Relaxed point defects in Ga2BiP (I-42d)

Each is one defect in a periodic cell, named by the atoms that it adds and removes. Nearby atoms may have rearranged, and its site needn't be the most stable one. Unless it was free, the lattice is the bulk crystal's, which may come from another functional.

One interstitial P atom (Bi12Ga24P13, charge -2, atomic moments summing to 0.6 μB), loosely relaxed in r2SCAN+rVV10:
49
Lattice="2.9387 -8.8161 -5.7886 2.9387 8.8161 -5.7886 8.8161 -2.9387 5.7886" pbc="T T T"
Bi 5.871 -0.106 -11.451
Bi 5.832 2.88 -8.614
Bi 6.389 -3.331 -8.319
Ga 4.387 -4.834 -7.18
Ga 7.412 -1.096 -7.227
Ga 4.407 1.021 -7.171
P 5.905 -5.969 -5.753
Bi 8.833 -2.856 -5.783
P 5.907 -0.104 -5.79
P 11.763 -0.045 -5.76
Bi 8.812 2.894 -5.776
Ga 12.481 -4.287 -4.644
Ga 4.672 4.221 -4.598
Ga 7.138 -4.456 -4.368
Ga 4.683 -7.344 -4.281
Ga 4.718 -1.572 -4.342
Ga 7.127 1.301 -4.334
Ga 10.56 -1.406 -4.215
P 5.764 2.764 -3.124
P 5.922 -8.82 -2.92
Bi 8.904 -5.957 -2.922
P 5.943 -2.997 -2.897
P 11.721 -2.967 -2.885
Bi 2.994 -0.063 -2.873
P 11.721 2.914 -2.865
Bi 8.881 0.089 -2.734
Ga 6.938 4.296 -1.853
Ga 4.445 -4.158 -1.478
Ga 1.462 -1.774 -1.456
Ga 7.385 -7.648 -1.432
Ga 10.24 -4.15 -1.434
Ga 7.326 -1.723 -1.4
Ga 4.467 1.69 -1.429
Ga 10.298 -10.134 -1.347
Ga 10.196 2.119 -1.133
P 8.245 3.23 -0.339
Bi 11.66 -0.098 -0.228
P 2.967 -2.973 -0.058
Bi 11.756 -5.936 -0.016
P 8.806 -2.967 0.016
Bi 6.031 0.12 0.126
Ga 4.154 -1.412 1.325
P 10.428 2.429 1.396
Ga 9.973 -7.374 1.5
Ga 7.629 -4.433 1.461
Ga 10.064 -1.529 1.468
Ga 8.125 1.701 1.6
Bi 5.842 -2.902 2.816
P 8.803 -0.167 2.965

One interstitial Bi atom (Bi13Ga24P12, charge +1), loosely relaxed in r2SCAN+rVV10:
49
Lattice="2.9387 -8.8161 -5.7886 2.9387 8.8161 -5.7886 8.8161 -2.9387 5.7886" pbc="T T T"
Bi 5.893 2.785 -8.794
Bi 5.819 -2.868 -8.588
Ga 4.39 -4.698 -7.193
Ga 7.349 -1.098 -7.213
Ga 4.315 1.26 -7.179
P 11.482 -0.029 -5.888
P 5.893 -5.851 -5.787
P 5.899 0.107 -5.815
Bi 8.705 -2.903 -5.718
Bi 2.912 3.033 -5.708
P 5.951 5.973 -5.439
Bi 14.021 -2.264 -5.12
Ga 5.041 -7.736 -4.699
Ga 4.857 -1.519 -4.507
Ga 10.439 -1.466 -4.26
Ga 7.061 1.551 -4.311
Ga 7.047 -4.442 -4.244
Ga 4.657 4.459 -4.19
Ga 12.742 -4.441 -4.133
Bi 3.122 0.154 -3.152
P 5.906 -2.882 -2.887
Ga 2.313 -2.708 -2.931
P 5.936 -8.815 -2.839
Bi 8.829 -5.875 -2.826
Bi 8.813 0.131 -2.824
P 5.908 2.997 -2.829
P 11.593 -2.909 -2.742
Bi 8.946 5.739 -2.697
Ga 4.142 -3.781 -1.557
Ga 10.128 -9.852 -1.501
Ga 7.175 -7.447 -1.395
Ga 7.313 -1.633 -1.434
Ga 4.46 1.804 -1.415
Ga 10.338 1.881 -1.393
Ga 10.169 -4.072 -1.31
Ga 7.275 4.171 -1.3
Bi 1.505 -0.886 -0.689
Bi 5.609 -5.684 -0.135
Bi 11.684 -5.902 0.044
P 8.696 -2.875 0.038
Bi 5.818 -0.002 0.09
P 8.791 2.974 0.056
Ga 7.505 -4.438 1.334
Ga 9.911 -1.425 1.442
Ga 9.756 -7.636 1.467
Ga 7.616 1.475 1.457
Ga 4.313 -1.533 1.767
P 8.737 -5.893 2.72
P 8.787 0.024 2.927

One interstitial Bi atom (Bi13Ga24P12, charge +3), loosely relaxed in r2SCAN+rVV10:
49
Lattice="2.9387 -8.8161 -5.7886 2.9387 8.8161 -5.7886 8.8161 -2.9387 5.7886" pbc="T T T"
Bi 5.872 -2.814 -8.703
Ga 7.434 -1.025 -7.403
Ga 4.516 -4.717 -7.339
Ga 4.145 1.345 -7.294
P 6.133 0.615 -6.297
P 5.951 -5.863 -5.876
Bi 3.012 -8.757 -5.791
Bi 8.745 -2.806 -5.831
Bi 4.998 -1.239 -4.656
Ga 4.827 -7.325 -4.416
Ga 7.101 -4.418 -4.389
Ga 12.945 -4.346 -4.404
Ga 10.554 -1.382 -4.448
Ga 7.101 1.592 -4.336
Ga 4.708 4.537 -4.31
Ga 3.206 -3.009 -3.071
P 6.028 -8.774 -3.019
Bi 8.861 -5.875 -2.972
P 11.715 -2.857 -3.023
Bi 3.059 -5.911 -2.869
Bi 8.801 0.007 -2.938
Bi 2.902 0.139 -2.91
P 5.895 3.042 -2.945
P 5.897 -3.138 -2.787
Ga 10.215 -3.994 -1.597
Ga 10.387 -9.992 -1.522
Ga 7.448 -7.645 -1.51
Ga 7.323 -1.738 -1.47
Ga 4.542 1.796 -1.475
Ga 10.222 1.852 -1.527
Ga 7.299 4.241 -1.451
Ga 1.499 -1.76 -1.402
Ga 4.595 -4.343 -1.147
Bi 11.67 -5.893 -0.29
P 8.911 -8.837 -0.088
P 8.836 -2.888 -0.067
P 8.806 3.049 -0.074
P 3.036 -2.945 0.005
Bi 5.962 0.05 -0.03
Bi 11.723 0.205 0.002
Bi 6.167 -5.985 0.171
Ga 9.991 -1.378 1.308
Ga 9.984 -7.349 1.399
Ga 4.252 -1.45 1.388
Ga 7.723 1.542 1.384
Ga 7.762 -4.286 1.49
P 8.866 0.04 2.82
P 8.859 -5.839 2.867
Bi 5.93 -2.915 2.889

One interstitial Bi atom (Bi13Ga24P12, charge -1), relaxed in r2SCAN+rVV10:
49
Lattice="2.9387 -8.8161 -5.7886 2.9387 8.8161 -5.7886 8.8161 -2.9387 5.7886" pbc="T T T"
Bi 5.937 -2.914 -8.737
Ga 7.417 -1.102 -7.357
Ga 4.356 -4.597 -7.317
Ga 4.46 1.248 -7.281
P 5.761 -5.807 -5.906
P 5.93 0.037 -5.873
Bi 3.002 -2.864 -5.829
Bi 8.832 -2.847 -5.844
Bi 2.97 2.965 -5.815
Bi 8.715 3.024 -5.6
Bi 8.546 -6.752 -4.474
Ga 6.897 -4.25 -4.479
Ga 4.679 -7.315 -4.424
Ga 12.996 -4.431 -4.415
Ga 10.653 -1.406 -4.416
Ga 4.684 -1.319 -4.387
Ga 4.747 4.423 -4.378
Ga 7.006 1.424 -4.268
P 5.961 -8.746 -3.023
Bi 2.972 -5.823 -2.96
P 11.856 -2.885 -2.994
P 5.767 -2.845 -3.004
Bi 2.943 0.049 -2.899
Bi 8.88 -0.027 -2.93
P 5.847 2.919 -2.895
Bi 8.64 5.704 -2.644
Bi 8.168 -5.1 -2.084
Ga 7.633 -2.109 -1.692
Ga 10.189 -9.99 -1.612
Ga 10.439 1.784 -1.589
Ga 4.401 -4.083 -1.455
Ga 1.484 -1.722 -1.462
Ga 10.485 -3.972 -1.419
Ga 4.387 1.784 -1.416
Ga 7.197 -7.582 -1.338
Ga 6.844 3.574 -0.834
Bi 5.938 -0.424 -0.463
P 8.851 -8.748 -0.099
P 8.972 2.833 -0.107
P 2.952 -2.899 -0.02
P 8.965 -2.867 0.096
Ga 8.003 0.947 0.922
Ga 10.046 -7.287 1.356
Ga 4.289 -1.52 1.444
Ga 10.031 -1.36 1.525
Ga 7.622 -4.208 1.552
P 8.896 -5.804 2.781
P 8.804 0.041 2.893
Bi 8.78 -2.872 5.683

One interstitial Bi atom (Bi13Ga24P12, charge -3), loosely relaxed in r2SCAN+rVV10:
49
Lattice="2.9387 -8.8161 -5.7886 2.9387 8.8161 -5.7886 8.8161 -2.9387 5.7886" pbc="T T T"
Bi 5.807 -0.043 -11.342
Bi 5.881 -3.005 -8.612
P 8.836 -0.089 -8.53
Ga 5.147 0.746 -8.264
Ga 6.864 -0.819 -7.349
Bi 4.328 3.075 -7.192
Ga 4.267 -4.652 -7.1
Bi 8.531 -2.774 -5.909
P 5.907 -5.861 -5.818
P 11.632 -0.009 -5.651
Bi 8.654 2.891 -5.745
P 5.617 0.104 -5.586
Ga 4.794 4.254 -4.52
Ga 4.974 -7.558 -4.385
Ga 10.436 -1.634 -4.399
Ga 7.099 -4.404 -4.293
Ga 4.682 -1.559 -4.28
Ga 12.758 -4.644 -4.244
Ga 7.046 1.319 -4.23
Bi 3.556 -5.413 -3.701
P 11.702 -2.981 -2.987
P 5.918 2.934 -2.933
Bi 8.807 -5.841 -2.78
P 5.928 -2.926 -2.818
Bi 2.882 -0.076 -2.844
Bi 8.876 -0.059 -2.828
P 11.575 3.047 -2.819
Bi 8.798 5.927 -2.75
Ga 4.346 1.841 -1.559
Ga 4.353 -4.109 -1.458
Ga 7.315 -7.591 -1.351
Ga 10.315 -4.005 -1.371
Ga 7.288 -1.663 -1.377
Ga 10.107 1.845 -1.394
Ga 7.137 4.247 -1.363
Ga 1.345 -1.708 -1.34
Ga 10.276 -9.948 -1.204
P 8.647 -2.997 -0.01
P 2.924 -2.878 0.036
Bi 5.745 0.063 0.01
P 8.561 2.948 -0.027
Bi 11.538 -5.863 0.163
Bi 11.022 0.509 0.772
Ga 7.431 -4.399 1.474
Ga 4.112 -1.484 1.548
Ga 7.515 1.434 1.525
Ga 9.791 -1.699 1.57
Ga 9.723 -7.519 1.847
P 8.713 -0.045 3.003

One interstitial Bi atom (Bi13Ga24P12, charge +2, atomic moments summing to 0.6 μB), loosely relaxed in r2SCAN+rVV10:
49
Lattice="2.9387 -8.8161 -5.7886 2.9387 8.8161 -5.7886 8.8161 -2.9387 5.7886" pbc="T T T"
Bi 5.877 -2.817 -8.711
Ga 7.429 -1.029 -7.393
Ga 4.493 -4.675 -7.317
Ga 4.201 1.36 -7.345
P 6.157 0.619 -6.297
P 5.927 -5.842 -5.858
Bi 8.745 -2.816 -5.825
Bi 9.08 2.825 -5.585
Bi 5.082 -1.198 -4.603
Ga 10.565 -1.365 -4.458
Ga 4.809 -7.336 -4.422
Ga 7.099 -4.428 -4.361
Ga 12.95 -4.345 -4.416
Ga 7.1 1.546 -4.308
Ga 4.693 4.518 -4.315
Ga 3.251 -2.993 -3.063
P 6.02 -8.776 -3.021
Bi 3.002 -5.908 -2.97
Bi 8.881 -5.867 -2.97
P 11.721 -2.85 -3.038
Bi 8.793 -0.04 -2.906
Bi 2.901 0.158 -2.915
P 5.893 3.033 -2.94
P 5.902 -3.238 -2.715
Ga 10.223 -3.971 -1.605
Ga 10.369 -9.966 -1.513
Ga 7.425 -7.612 -1.513
Ga 4.499 1.822 -1.475
Ga 10.235 1.833 -1.541
Ga 7.305 4.234 -1.457
Ga 1.512 -1.776 -1.427
Ga 7.299 -1.794 -1.447
Ga 4.512 -4.43 -1.142
Bi 11.726 -5.796 -0.27
P 8.897 -8.794 -0.099
Bi 5.944 0.053 -0.051
P 8.815 3.035 -0.085
P 3.016 -2.953 0.013
P 8.847 -2.882 -0.044
Bi 0.071 0.053 -0.042
Bi 11.727 0.172 -0.019
Ga 9.992 -1.362 1.338
Ga 10.028 -7.299 1.351
Ga 4.251 -1.457 1.387
Ga 7.721 1.531 1.373
Ga 7.765 -4.29 1.49
P 8.866 0.061 2.832
P 8.859 -5.846 2.853
Bi 5.938 -2.908 2.889

One interstitial Bi atom (Bi13Ga24P12, charge -2, atomic moments summing to 0.5 μB), relaxed in r2SCAN+rVV10:
49
Lattice="2.9387 -8.8161 -5.7886 2.9387 8.8161 -5.7886 8.8161 -2.9387 5.7886" pbc="T T T"
Bi 5.906 -2.912 -8.703
Ga 4.359 -4.642 -7.295
Ga 7.412 -1.126 -7.319
Ga 4.467 1.286 -7.27
P 5.78 -5.861 -5.909
Bi 2.987 -2.864 -5.858
P 5.926 0.057 -5.863
Bi 2.961 2.983 -5.792
Bi 8.793 -2.848 -5.726
Bi 8.723 3.064 -5.638
Bi 8.52 -6.87 -4.478
Ga 4.663 -7.344 -4.426
Ga 12.977 -4.406 -4.377
Ga 6.842 -4.309 -4.397
Ga 4.657 -1.322 -4.414
Ga 10.637 -1.334 -4.372
Ga 7.007 1.497 -4.298
Ga 4.737 4.454 -4.349
P 5.929 -8.794 -3.029
Bi 2.97 -5.805 -2.977
P 5.721 -2.808 -2.994
P 11.854 -2.844 -2.975
Bi 2.954 0.052 -2.895
Bi 8.869 0.089 -2.9
P 5.836 2.946 -2.877
Bi 8.582 5.723 -2.63
Bi 8.226 -5.169 -2.088
Ga 7.917 -2.352 -2.072
Ga 10.164 -9.984 -1.618
Ga 10.451 1.842 -1.553
Ga 4.376 -4.046 -1.473
Ga 1.498 -1.707 -1.46
Ga 10.474 -3.909 -1.399
Ga 4.456 1.707 -1.39
Ga 7.15 -7.623 -1.349
Ga 6.804 3.581 -0.781
Bi 6.116 -0.51 -0.58
P 8.839 -8.732 -0.101
P 8.957 2.861 -0.067
P 2.946 -2.884 -0.013
P 8.9 -2.857 0.091
Ga 8.019 0.946 0.928
Ga 10.028 -7.263 1.357
Ga 4.35 -1.466 1.372
Ga 10.026 -1.406 1.518
Ga 7.601 -4.174 1.591
P 8.896 -5.774 2.798
P 8.814 0.012 2.886
Bi 8.755 -2.878 5.678

Bi in place of one Ga atom (Bi13Ga23P12, charge +1, atomic moments summing to 0.6 μB), loosely relaxed in r2SCAN+rVV10:
48
Lattice="2.9387 -8.8161 -5.7886 2.9387 8.8161 -5.7886 8.8161 -2.9387 5.7886" pbc="T T T"
Bi 5.902 -2.903 -8.764
P 8.926 -0.24 -8.482
Bi 5.66 3.038 -8.467
Ga 4.366 -4.588 -7.35
Ga 7.323 -1.305 -7.136
Ga 4.329 1.08 -7.147
P 6.022 -5.623 -6.047
P 5.882 -0.034 -5.769
Bi 2.925 2.933 -5.761
Bi 8.889 -2.968 -5.728
Ga 7.094 1.45 -4.356
Ga 4.719 4.398 -4.364
Bi 4.715 -7.277 -4.307
Ga 7.097 -4.382 -4.326
Ga 12.898 -4.418 -4.345
Ga 4.673 -1.463 -4.316
Ga 10.598 -1.445 -4.309
P 5.93 2.944 -2.951
Bi 8.79 -5.926 -2.894
P 11.727 -2.965 -2.894
P 5.871 -2.937 -2.91
Bi 2.924 0.023 -2.897
Bi 8.821 -0.009 -2.881
Ga 10.249 -9.923 -1.508
Ga 10.245 -4.144 -1.458
Ga 1.494 -1.767 -1.467
Ga 10.303 1.747 -1.459
Ga 4.457 1.78 -1.528
Ga 7.357 4.117 -1.455
Ga 7.371 -7.666 -1.378
Ga 4.456 -4.108 -1.418
Ga 7.314 -1.744 -1.437
Bi 11.619 5.828 -0.141
P 8.853 -8.818 0.035
Bi 5.9 -5.885 0.008
Bi 11.749 -5.859 -0.002
P 2.948 -2.937 -0.01
P 8.801 -2.936 -0.027
Bi 5.832 0.015 -0.005
P 8.82 2.922 -0.032
Ga 9.983 -7.304 1.44
Ga 7.647 -4.389 1.443
Ga 9.966 -1.479 1.444
Ga 7.608 1.484 1.403
Ga 4.144 -1.522 1.46
P 8.793 0.03 2.839
P 8.813 -5.859 2.881
Bi 5.902 -2.951 2.888

Ga in place of one P atom (Bi12Ga25P11, charge -2), relaxed in r2SCAN+rVV10:
48
Lattice="2.9387 -8.8161 -5.7886 2.9387 8.8161 -5.7886 8.8161 -2.9387 5.7886" pbc="T T T"
Bi 5.869 -0.014 -11.552
Bi 5.884 -2.889 -8.646
Bi 5.829 2.908 -8.645
Ga 7.422 -1.062 -7.287
Ga 4.301 1.084 -7.252
Ga 4.374 -4.648 -7.21
P 5.85 -5.882 -5.799
Bi 8.76 -2.928 -5.846
Ga 5.878 0.005 -5.849
Bi 2.929 -2.913 -5.72
Bi 8.828 2.889 -5.683
Ga 10.476 -1.45 -4.409
Ga 4.679 -7.327 -4.322
Ga 7.062 -4.431 -4.339
Ga 12.908 -4.417 -4.315
Ga 4.843 -1.523 -4.332
Ga 6.91 1.494 -4.298
Ga 4.644 4.44 -4.334
P 5.967 -8.819 -2.996
P 11.661 -2.904 -2.994
Bi 8.831 -5.878 -2.881
Bi 2.977 -0.055 -2.928
Bi 8.794 0.054 -2.924
Bi 8.834 5.847 -2.9
P 5.888 -3.023 -2.827
P 5.853 3.018 -2.844
Ga 10.296 -10.02 -1.454
Ga 10.321 -4.112 -1.452
Ga 7.406 -1.774 -1.478
Ga 4.37 1.764 -1.471
Ga 7.333 -7.62 -1.449
Ga 4.432 -4.216 -1.392
Ga 1.482 -1.744 -1.433
Ga 10.281 1.757 -1.435
Ga 7.331 4.143 -1.386
Bi 5.919 0.007 -0.07
P 8.806 -8.832 -0.031
P 2.959 -2.957 -0.005
P 8.865 -2.922 0
Bi 11.765 0.018 -0.042
P 8.815 2.938 -0.001
Ga 9.993 -7.368 1.435
Ga 7.682 -4.405 1.425
Ga 4.204 -1.479 1.385
Ga 7.63 1.462 1.445
Ga 10.054 -1.448 1.46
P 8.825 -5.882 2.898
P 8.824 0.002 2.893

Ga in place of one Bi atom (Bi11Ga25P12, charge -1, atomic moments summing to 0.7 μB), loosely relaxed in r2SCAN+rVV10:
48
Lattice="2.9387 -8.8161 -5.7886 2.9387 8.8161 -5.7886 8.8161 -2.9387 5.7886" pbc="T T T"
Bi 5.859 -2.866 -8.751
Ga 4.422 -4.657 -7.27
Ga 4.397 1.185 -7.258
Ga 7.353 -1.19 -7.249
P 5.873 -5.88 -5.816
Bi 8.814 -2.951 -5.781
P 5.864 -0.009 -5.799
Bi 2.948 2.939 -5.793
P 5.874 5.874 -5.793
Ga 4.596 -7.497 -4.561
Ga 13.025 -4.229 -4.544
Ga 7.063 1.465 -4.358
Ga 7.046 -4.43 -4.337
Ga 10.576 -1.451 -4.344
Ga 4.666 -1.447 -4.321
Ga 4.689 4.43 -4.333
Bi 2.961 -5.939 -2.959
P 5.852 -8.801 -2.927
Bi 8.827 -5.881 -2.887
P 5.866 -2.94 -2.9
P 11.761 -2.95 -2.93
Bi 8.801 -0.006 -2.887
P 5.879 2.939 -2.911
Bi 2.885 -0.033 -2.822
Ga 7.342 -7.654 -1.458
Ga 4.379 -4.152 -1.479
Ga 10.299 -4.112 -1.453
Ga 4.404 1.755 -1.47
Ga 10.294 1.757 -1.465
Ga 7.354 4.121 -1.456
Ga 7.33 -1.761 -1.427
Ga 10.457 -10.079 -1.264
Ga 1.3 -1.673 -1.251
P 8.836 -8.826 -0.018
Bi 5.888 -5.871 -0.004
Bi 11.749 -5.877 0.005
P 8.819 -2.947 0.002
Ga 0.007 -0.011 -0.003
Bi 5.873 0.007 0.023
P 8.842 2.947 -0.007
Ga 7.658 1.483 1.448
Ga 9.991 -7.364 1.469
Ga 7.631 -4.408 1.476
Ga 4.124 -1.498 1.479
Ga 10.01 -1.475 1.468
P 8.846 -5.868 2.906
P 8.812 -0.014 2.912
Bi 5.952 -2.906 2.975

Bi in place of one Ga atom (Bi33Ga63P32, charge +2), loosely relaxed in r2SCAN+rVV10:
128
Lattice="0 -11.7549 -11.5771 -11.7549 0 -11.5771 11.7549 0 -11.5771" pbc="T T T"
Ga -1.526 -10.674 -30.317
Bi 2.935 -8.831 -28.92
P 0.007 -5.86 -28.915
Ga -4.687 -10.291 -27.506
Ga 1.176 -10.283 -27.469
Ga -1.165 -7.35 -27.486
P -5.852 -8.814 -26.059
Bi -2.938 -11.75 -26.047
P 0 -8.813 -26.03
P 5.867 -8.814 -26.032
Ga -7.33 -10.01 -24.646
Ga -1.481 -9.994 -24.595
Ga 4.39 -9.998 -24.6
Ga -4.38 -7.64 -24.609
Ga 1.489 -7.638 -24.599
Ga -1.473 -4.124 -24.603
Bi 0.005 -11.75 -23.163
Bi -5.872 -11.743 -23.163
Bi -0.004 -5.885 -23.168
P -2.939 -8.815 -23.137
P 2.942 -8.816 -23.137
P 8.773 -8.795 -23.145
P -2.948 -2.966 -23.14
P 2.945 -2.956 -23.139
Bi -10.12 -10.307 -21.691
Ga -4.117 -10.292 -21.702
Ga 1.76 -10.296 -21.703
Ga 7.615 -10.298 -21.71
Ga -7.606 -7.289 -21.7
Ga -1.759 -7.335 -21.701
Ga 4.123 -7.332 -21.708
Ga -4.123 -4.446 -21.707
Ga 1.758 -4.442 -21.717
Ga -1.805 -1.51 -21.668
Bi -5.886 -8.819 -20.275
Bi 0 -8.815 -20.267
Bi 5.873 -8.814 -20.263
Bi 0.001 -2.961 -20.277
P -2.938 -11.75 -20.248
P 2.944 -11.752 -20.249
P -2.946 -5.889 -20.243
P 2.94 -5.88 -20.247
Bi 5.899 -2.946 -20.232
P 3.042 -0.164 -20.105
Bi 11.533 -8.674 -20.035
Ga -7.294 -10.553 -18.757
Ga -1.454 -10.571 -18.816
Ga 4.419 -10.573 -18.81
Ga -4.436 -7.062 -18.81
Ga 1.451 -7.056 -18.815
Ga 7.332 -7.056 -18.824
Ga -7.325 -4.693 -18.806
Ga -1.477 -4.694 -18.814
Ga 4.418 -4.707 -18.81
Ga -4.447 -1.207 -18.813
Ga -10.233 -7.012 -18.749
Ga 1.421 -1.253 -18.748
P 0.003 -11.753 -17.359
Bi -2.943 -8.819 -17.387
Bi 2.94 -8.808 -17.383
Bi 8.82 -8.793 -17.364
P -0.002 -5.864 -17.367
P 5.883 -5.88 -17.353
Bi -2.947 -2.94 -17.376
P -5.88 -0.001 -17.358
P -5.881 -5.88 -17.35
Bi 2.966 -2.966 -17.335
P -0.003 -0.023 -17.315
P 5.909 0 -17.318
Ga -1.205 -7.333 -15.954
Ga -4.685 -10.25 -15.901
Ga 1.175 -10.261 -15.939
Ga -7.057 -7.353 -15.915
Ga 4.702 -7.37 -15.93
Ga -10.558 -4.387 -15.915
Ga -4.702 -4.392 -15.921
Ga 1.162 -4.399 -15.913
Ga 7.059 -4.397 -15.915
Ga -7.056 -1.483 -15.924
Ga -1.202 -1.505 -15.894
Ga 4.705 -1.47 -15.898
Bi 2.938 -11.737 -14.508
P -0.01 -8.785 -14.503
Bi -8.818 -5.883 -14.477
Bi -2.947 -5.872 -14.488
Bi 2.968 -5.852 -14.504
Bi 8.819 -5.873 -14.482
P -11.745 -2.937 -14.46
P -5.879 -2.932 -14.465
P 5.887 -2.937 -14.453
Bi 2.937 -0.009 -14.464
P -0.005 -2.95 -14.447
Ga -1.55 -9.879 -13.092
Ga 1.439 -7.565 -13.093
Ga -10.203 -1.79 -13.071
Ga -4.425 -7.603 -13.037
Ga -7.353 -4.125 -13.042
Ga -1.504 -4.121 -13.026
Ga 4.398 -4.108 -13.018
Ga -4.401 -1.755 -13.031
Ga 1.475 -1.765 -13.018
Ga 7.359 -1.761 -13.009
Bi 11.542 -0.113 -11.809
P 3.007 -8.675 -11.692
Bi -5.885 -5.86 -11.578
Bi 5.892 -5.874 -11.613
Bi 0.004 -5.849 -11.584
P -2.943 -2.925 -11.566
P 2.939 -2.937 -11.56
Bi 5.872 -0.002 -11.591
Ga -1.804 -7.28 -10.188
Ga -4.12 -4.403 -10.136
Ga 1.756 -4.399 -10.115
Ga -7.586 -1.5 -10.15
Ga 4.122 -1.455 -10.127
Ga -1.757 -1.446 -10.134
P -2.944 -5.856 -8.668
P 2.94 -5.863 -8.673
Bi 5.873 -2.955 -8.707
Bi -0.006 -2.927 -8.684
P 8.785 -0.016 -8.675
Ga -1.45 -4.688 -7.229
Ga -4.402 -1.171 -7.219
Ga 1.466 -1.178 -7.235
Bi -2.933 -2.937 -5.783
Bi 2.944 -2.935 -5.803
Ga -1.161 -1.48 -4.345
Bi -2.926 -0.016 -2.898

Ga in place of one Bi atom (Bi31Ga65P32, charge -2), relaxed in r2SCAN+rVV10:
128
Lattice="0 -11.7549 -11.5771 -11.7549 0 -11.5771 11.7549 0 -11.5771" pbc="T T T"
Ga -1.441 -10.566 -30.437
P -5.884 -11.751 -28.919
P 0.001 -11.753 -28.944
P 0.006 -5.885 -28.933
Ga -4.691 -10.26 -27.503
Ga 1.187 -10.271 -27.511
Ga -1.187 -7.366 -27.505
Bi 2.945 -11.748 -26.059
P -5.876 -8.812 -26.04
P 0.002 -8.819 -26.039
P 5.89 -8.82 -26.033
P 0.01 -2.925 -26.018
Ga -7.389 -9.989 -24.626
Ga -1.489 -10 -24.608
Ga 4.405 -9.999 -24.593
Ga -4.401 -7.628 -24.6
Ga 1.481 -7.625 -24.601
Ga -1.495 -4.098 -24.612
Bi 0.002 -11.752 -23.165
Bi -5.893 -11.747 -23.168
Bi 0.004 -5.86 -23.165
P 2.9 -2.911 -23.153
P -8.832 -8.838 -23.132
P -2.94 -8.815 -23.14
P 2.939 -8.812 -23.139
Bi -5.877 -5.875 -23.146
P -2.921 -2.911 -23.131
Ga -10.093 -10.498 -21.909
Ga -1.656 -1.254 -21.907
Ga -4.127 -10.307 -21.713
Ga 1.755 -10.296 -21.705
Ga 7.668 -10.296 -21.709
Ga -7.649 -7.354 -21.714
Ga -1.75 -7.319 -21.717
Ga 4.129 -7.317 -21.714
Ga -4.104 -4.397 -21.715
Ga 1.758 -4.391 -21.689
Bi -11.7 -8.872 -20.354
P -8.826 -11.73 -20.263
Bi -5.876 -8.819 -20.265
Bi -0.002 -8.811 -20.268
Bi 5.882 -8.819 -20.287
P 8.821 -5.879 -20.25
Bi -0.052 -2.881 -20.349
P -2.924 -0.021 -20.263
P -2.936 -11.752 -20.242
P 2.939 -11.752 -20.243
P -8.819 -5.883 -20.25
P -2.935 -5.869 -20.249
P 2.94 -5.872 -20.248
Ga 1.443 -1.183 -18.86
Ga -7.336 -10.593 -18.816
Ga -1.448 -10.57 -18.801
Ga 4.429 -10.561 -18.813
Ga -10.331 -7.086 -18.85
Ga -4.418 -7.057 -18.815
Ga 1.458 -7.052 -18.81
Ga 7.329 -7.06 -18.82
Ga -7.338 -4.694 -18.814
Ga -1.425 -4.664 -18.848
Ga 4.43 -4.689 -18.818
Ga -4.417 -1.157 -18.816
Bi -8.812 -8.811 -17.388
Bi -2.934 -8.812 -17.365
Bi 2.933 -8.818 -17.372
Bi 8.826 -8.825 -17.398
P -0.003 -5.863 -17.357
P 5.881 -5.874 -17.353
Bi -2.941 -2.939 -17.387
Bi 2.931 -2.925 -17.398
P 0.003 -11.751 -17.331
P -5.878 -5.876 -17.348
P 5.886 0.001 -17.343
Ga -4.662 -10.299 -15.89
Ga 1.203 -10.275 -15.879
Ga -7.059 -7.368 -15.914
Ga -1.161 -7.364 -15.913
Ga 4.693 -7.358 -15.925
Ga -10.59 -4.382 -15.91
Ga -4.695 -4.384 -15.914
Ga 1.191 -4.383 -15.927
Ga 7.069 -4.388 -15.924
Ga -1.186 -1.479 -15.934
Ga 4.694 -1.49 -15.927
Ga -7.09 -1.45 -15.889
Bi -8.816 -5.872 -14.481
Bi -2.938 -5.879 -14.481
Bi 2.939 -5.87 -14.48
Bi 8.819 -5.881 -14.479
P -5.888 -2.931 -14.456
P 0 -2.932 -14.463
P 5.88 -2.937 -14.462
Bi -2.945 -0.004 -14.482
Bi -2.885 -11.703 -14.401
P -0.006 -8.821 -14.444
Bi -8.867 -0.047 -14.401
Ga -4.366 -7.656 -13.01
Ga 1.498 -7.649 -13.034
Ga -7.387 -4.095 -13.01
Ga -1.48 -4.125 -13.025
Ga 4.404 -4.122 -13.024
Ga -4.405 -1.752 -13.015
Ga 1.49 -1.75 -13.03
Ga 7.392 -1.759 -13.047
Ga -1.271 -10.115 -12.84
Ga -10.478 -1.632 -12.833
Ga 0.001 -11.749 -11.578
P -2.897 -8.84 -11.578
Bi -5.876 -5.875 -11.611
Bi -0.002 -5.888 -11.589
P -2.937 -2.938 -11.562
P 2.941 -2.936 -11.563
Bi 5.896 -0.002 -11.59
Ga -1.754 -7.36 -10.115
Ga -4.123 -4.434 -10.138
Ga 1.752 -4.431 -10.142
Ga -7.662 -1.456 -10.13
Ga -1.752 -1.453 -10.127
Ga 4.129 -1.444 -10.135
Bi -5.877 -2.934 -8.709
Bi 0.004 -2.94 -8.691
Bi 5.877 -2.932 -8.686
Ga -1.455 -4.698 -7.232
Ga -4.425 -1.189 -7.236
Ga 1.45 -1.18 -7.225
Bi -2.925 -2.928 -5.794
Bi 2.937 -2.935 -5.788
Ga -1.194 -1.47 -4.302
